Relaxed point defects in K2TlIn3O6 (C2/m)

Each is one defect in a periodic cell, named by the atoms that it adds and removes. Nearby atoms may have rearranged, and its site needn't be the most stable one. Unless it was free, the lattice is the bulk crystal's, which may come from another functional.

Cd in place of one In atom (CdIn14K10O30Tl5, charge -1), loosely relaxed in r2SCAN:
60
Lattice="-7.686 0 6.1961 0 9.9832 0 -6.7245 4.9916 -6.1957" pbc="T T T"
Tl -6.735 9.999 -6.034
O -8.701 9.877 -4.276
O -5.67 11.638 -4.274
O -8.71 13.419 -4.274
O -5.768 5.004 -4.246
O -8.648 6.655 -4.219
O -5.758 8.31 -4.237
In -4.802 3.327 -3.127
In -7.685 4.989 -3.102
In -10.573 6.653 -3.089
In -4.796 6.655 -3.114
In -7.683 8.323 -3.103
In -4.793 9.986 -3.077
Cd -7.685 11.655 -3.103
In -10.565 13.314 -3.081
O -9.6 5.002 -1.957
O -3.827 4.999 -1.992
O -6.718 6.658 -1.989
O -9.608 8.311 -1.96
O -3.836 8.289 -1.978
O -3.846 11.677 -2
O -6.658 3.439 -1.928
O -6.666 9.879 -1.927
O -9.7 11.642 -1.94
Tl -8.626 10.002 -0.172
Tl -5.747 4.994 -0.103
K -8.631 3.322 -0.02
K -2.891 3.298 -0.038
Tl -11.527 4.99 -0.001
K -8.632 6.665 0.016
K -2.873 6.654 0.024
K -11.526 8.339 -0.005
K -5.745 8.295 0.024
K -0.011 8.313 0.005
K -11.526 11.633 -0.004
K -5.767 11.648 -0.03
Tl -2.892 9.986 0.101
O -10.551 3.333 1.961
O -4.806 3.294 1.975
O -7.701 4.994 1.971
O -10.561 6.661 1.958
O -4.8 6.683 1.988
O -7.674 8.3 1.984
O -10.574 9.971 1.987
O -4.817 9.992 1.981
O -7.678 11.661 1.966
In -6.728 3.337 3.091
In -9.595 4.994 3.103
In -3.848 4.991 3.067
In -6.726 6.645 3.106
In -9.6 8.328 3.095
In -6.735 9.984 3.083
In -9.61 11.634 3.083
O -5.769 1.672 4.222
O -8.655 3.31 4.207
O -5.755 4.981 4.201
O -8.654 6.67 4.217
O -5.778 8.327 4.232
O -8.628 9.984 4.215
K -7.694 1.672 6.172

Cd in place of one In atom (CdIn14K10O30Tl5, charge +1), relaxed in r2SCAN:
60
Lattice="-7.686 0 6.1961 0 9.9832 0 -6.7245 4.9916 -6.1957" pbc="T T T"
Tl -6.763 9.985 -6.116
O -5.445 4.992 -4.644
O -5.797 8.34 -4.276
O -5.798 11.623 -4.285
O -8.752 6.681 -4.176
O -8.674 9.985 -4.214
O -8.755 13.283 -4.168
In -4.778 3.309 -3.242
In -4.772 6.675 -3.24
Cd -7.684 4.991 -3.099
In -7.685 8.322 -3.101
In -4.786 9.984 -3.1
In -7.682 11.644 -3.1
In -10.593 6.674 -2.959
In -10.599 13.289 -2.963
O -3.868 4.989 -2.113
O -3.821 8.27 -2.088
O -3.82 11.703 -2.101
O -6.618 3.303 -2.026
O -6.615 6.683 -2.034
O -6.696 9.981 -1.988
O -9.572 8.343 -1.92
O -9.572 11.627 -1.929
O -9.922 4.99 -1.56
Tl -5.755 4.993 -0.301
Tl -8.606 9.98 -0.084
K -0.101 1.699 -0.032
K -8.546 3.288 0.026
K -2.931 3.332 -0.033
Tl -11.524 4.992 -0.003
K -2.932 6.649 -0.029
K -8.545 6.695 0.025
K -5.712 8.325 0.017
K -0.102 8.285 -0.032
K -11.528 8.384 -0.004
K -11.527 11.581 -0.007
K -5.713 11.643 0.019
Tl -2.89 9.981 0.302
O -10.599 3.423 1.728
O -10.598 6.563 1.728
O -7.685 4.995 1.959
O -7.618 8.316 2.049
O -10.547 9.985 1.958
O -7.615 11.649 2.043
O -4.823 3.272 2.091
O -4.822 6.705 2.077
O -4.774 9.985 2.102
In -9.609 4.991 3.002
In -6.749 3.36 3.105
In -3.862 4.992 3.095
In -6.743 6.623 3.106
In -9.585 8.352 3.084
In -9.58 11.613 3.083
In -6.718 9.982 3.185
O -8.714 3.324 4.144
O -8.711 6.659 4.138
O -5.786 4.988 4.231
O -8.642 9.981 4.228
O -5.734 1.568 4.46
O -5.734 8.41 4.46

Cd in place of one In atom (CdIn14K10O30Tl5, atomic moments summing to 0.9 μB), relaxed in r2SCAN:
60
Lattice="-7.686 0 6.1961 0 9.9832 0 -6.7245 4.9916 -6.1957" pbc="T T T"
Tl -6.737 9.985 -6.162
O -5.583 4.99 -4.405
O -5.763 8.329 -4.259
O -5.764 11.634 -4.264
O -8.719 6.715 -4.235
O -8.658 9.983 -4.223
O -8.716 13.25 -4.227
In -4.782 3.317 -3.158
In -4.784 6.666 -3.158
Cd -7.68 4.991 -3.101
In -10.578 6.665 -3.058
In -7.677 8.319 -3.11
In -4.788 9.983 -3.103
In -7.68 11.646 -3.108
In -10.576 13.302 -3.059
O -6.642 3.265 -1.981
O -3.831 4.991 -2.037
O -6.644 6.718 -1.988
O -9.593 8.329 -1.955
O -3.82 8.298 -2.031
O -6.702 9.983 -1.992
O -9.597 11.637 -1.961
O -3.822 11.67 -2.037
O -9.774 4.992 -1.81
Tl -5.767 4.992 -0.18
K -0.046 1.676 -0.003
K -8.589 3.312 -0.021
K -2.906 3.341 -0.03
Tl -11.519 4.989 0.005
K -2.907 6.642 -0.024
K -8.59 6.669 -0.017
K -11.52 8.344 -0.014
K -5.718 8.329 -0.007
K -0.045 8.307 -0.005
Tl -8.619 9.981 -0.049
K -11.521 11.622 -0.012
K -5.719 11.636 -0.001
Tl -2.859 9.985 0.192
O -10.547 3.344 1.883
O -10.551 6.637 1.88
O -4.811 3.307 2.01
O -7.688 4.991 1.96
O -4.813 6.673 2.004
O -7.653 8.31 1.986
O -10.556 9.983 1.955
O -4.799 9.983 2.009
O -7.654 11.656 1.982
In -6.725 3.342 3.092
In -9.595 4.992 3.062
In -3.848 4.99 3.085
In -6.729 6.64 3.092
In -9.59 8.335 3.084
In -6.721 9.983 3.112
In -9.592 11.631 3.085
O -8.664 3.32 4.187
O -5.765 4.991 4.22
O -8.665 6.663 4.183
O -8.626 9.983 4.208
O -5.772 1.651 4.285
O -5.769 8.333 4.287
